Relaxed structures from a DFT study of the reaction Ru(C2H5)Cp(CO)2* → Ru(C2H5)Cp(CO)* + CO* on Ru(0001) precovered with 10.1 H per nm²

They can include metastable forms and reference structures, such as a clean host or a free molecule. Learned potentials proposed many of the starting structures, and made any amorphous part.

A slab (H16Ru100), relaxed in rev-vdW-DF2 with the first 50 atoms held:
116
Lattice="13.5531 0 0 -6.7765 11.7373 0 0 0 25" pbc="T T F"
Ru 0 1.565 6
Ru 2.711 1.565 6
Ru 5.421 1.565 6
Ru 8.132 1.565 6
Ru 10.842 1.565 6
Ru -1.355 3.912 6
Ru 1.355 3.912 6
Ru 4.066 3.912 6
Ru 6.777 3.912 6
Ru 9.487 3.912 6
Ru -2.711 6.26 6
Ru 0 6.26 6
Ru 2.711 6.26 6
Ru 5.421 6.26 6
Ru 8.132 6.26 6
Ru -4.066 8.607 6
Ru -1.355 8.607 6
Ru 1.355 8.607 6
Ru 4.066 8.607 6
Ru 6.776 8.607 6
Ru -5.421 10.955 6
Ru -2.711 10.955 6
Ru 0 10.955 6
Ru 2.711 10.955 6
Ru 5.421 10.955 6
Ru 1.355 0.782 8.138
Ru 4.066 0.782 8.138
Ru 6.777 0.782 8.138
Ru 9.487 0.782 8.138
Ru 12.198 0.782 8.138
Ru 0 3.13 8.138
Ru 2.711 3.13 8.138
Ru 5.421 3.13 8.138
Ru 8.132 3.13 8.138
Ru 10.843 3.13 8.138
Ru -1.355 5.477 8.138
Ru 1.355 5.477 8.138
Ru 4.066 5.477 8.138
Ru 6.777 5.477 8.138
Ru 9.487 5.477 8.138
Ru -2.711 7.825 8.138
Ru 0 7.825 8.138
Ru 2.711 7.825 8.138
Ru 5.421 7.825 8.138
Ru 8.132 7.825 8.138
Ru -4.066 10.172 8.138
Ru -1.355 10.172 8.138
Ru 1.355 10.172 8.138
Ru 4.066 10.172 8.138
Ru 6.777 10.172 8.138
Ru 4.07 3.91 10.25
Ru 0.002 1.562 10.266
Ru 2.713 1.566 10.276
Ru 5.427 1.569 10.258
Ru 8.13 1.566 10.261
Ru 10.844 1.568 10.264
Ru -1.354 3.91 10.263
Ru 1.359 3.909 10.266
Ru 6.776 3.906 10.258
Ru 9.483 3.911 10.251
Ru -2.712 6.26 10.26
Ru 0.001 6.26 10.278
Ru 2.716 6.258 10.266
Ru 5.422 6.257 10.276
Ru 8.134 6.259 10.265
Ru -4.068 8.608 10.263
Ru -1.357 8.609 10.26
Ru 1.358 8.607 10.263
Ru 4.069 8.607 10.266
Ru 6.777 8.606 10.266
Ru -5.419 10.955 10.266
Ru -2.709 10.953 10.265
Ru 0 10.959 10.251
Ru 2.709 10.952 10.264
Ru 5.425 10.953 10.258
Ru 4.086 0.803 12.342
Ru 6.778 0.803 12.346
Ru 9.498 0.776 12.321
Ru 5.423 3.129 12.316
Ru 8.115 3.118 12.346
Ru 2.745 3.155 12.347
Ru 4.062 5.436 12.347
Ru 6.769 5.45 12.342
Ru 1.378 0.794 12.398
Ru 12.16 0.781 12.363
Ru 0.001 3.148 12.389
Ru 10.824 3.128 12.363
Ru -1.355 5.474 12.358
Ru 1.373 5.468 12.368
Ru 9.489 5.454 12.363
Ru -2.688 7.812 12.385
Ru 0.004 7.826 12.358
Ru 2.696 7.815 12.389
Ru 5.423 7.8 12.398
Ru 8.135 7.799 12.39
Ru -4.042 10.183 12.39
Ru -1.334 10.182 12.363
Ru 1.348 10.189 12.363
Ru 4.048 10.206 12.363
Ru 6.758 10.184 12.391
H 2.732 0.018 13.43
H 13.534 0 13.415
H 12.156 2.341 13.424
H 1.376 2.361 13.414
H 9.46 3.892 13.444
H -0.001 4.673 13.435
H 4.064 7.018 13.414
H 6.772 7.015 13.43
H 9.491 7.023 13.426
H -1.37 7.051 13.436
H 1.374 7.054 13.435
H -5.423 9.391 13.401
H -2.692 9.396 13.427
H 2.696 9.429 13.423
H 5.412 9.407 13.415
H 0.003 10.99 13.443
